Relaxed crystal structures

Ba3V2S8 (R-3m), relaxed in r2SCAN+rVV10:
{"group": "R-3m", "cell": {"a": 6.662, "c": 26.19}, "sites": [["Ba", "3a", 0, 0, 0], ["Ba", "6c", 0, 0, 0.2096], ["V", "6c", 0, 0, 0.4077], ["S", "6c", 0, 0, 0.3265], ["S", "18h", 0.1614, 0.8386, 0.1043]]}

Ba8V2ON8 (P-1), no spin, relaxed in r2SCAN+rVV10:
{"group": "P-1", "cell": {"a": 6.745, "b": 6.886, "c": 9.407, "alpha": 72.61, "beta": 76.22, "gamma": 69.61}, "sites": [["Ba", "2i", 0.1016, 0.2202, 0.4321], ["Ba", "2i", 0.1776, 0.1886, 0.0175], ["Ba", "2i", 0.388, 0.6974, 0.8372], ["Ba", "2i", 0.4038, 0.277, 0.6463], ["V", "2i", 0.1783, 0.6965, 0.2251], ["N", "2i", 0.0462, 0.0662, 0.7719], ["N", "2i", 0.1188, 0.502, 0.1593], ["N", "2i", 0.249, 0.5685, 0.4136], ["N", "2i", 0.4132, 0.7605, 0.1016], ["O", "1f", 0.5, 0, 0.5]]}

BaVN2 (Cmce), relaxed in r2SCAN+rVV10:
{"group": "Cmce", "cell": {"a": 5.761, "b": 11.799, "c": 7.689}, "sites": [["Ba", "8f", 0, 0.1696, 0.0703], ["V", "8f", 0, 0.0553, 0.6423], ["N", "8e", 0.25, 0.3822, 0.25], ["N", "8f", 0, 0.1033, 0.4116]]}

BaVN2 (P4/nmm), no spin, relaxed in r2SCAN+rVV10:
{"group": "P4/nmm", "origin": 2, "cell": {"a": 3.901, "c": 7.877}, "sites": [["Ba", "2c", 0.25, 0.25, 0.8275], ["V", "2c", 0.25, 0.25, 0.4254], ["N", "2c", 0.25, 0.25, 0.2058], ["N", "2b", 0.75, 0.25, 0.5]]}

BaGeN2 (Cmce), no spin, relaxed in r2SCAN+rVV10:
{"group": "Cmce", "cell": {"a": 5.799, "b": 11.792, "c": 7.696}, "sites": [["Ba", "8f", 0, 0.1718, 0.0714], ["Ge", "8f", 0, 0.0555, 0.6456], ["N", "8e", 0.25, 0.3761, 0.25], ["N", "8f", 0, 0.1014, 0.4065]]}
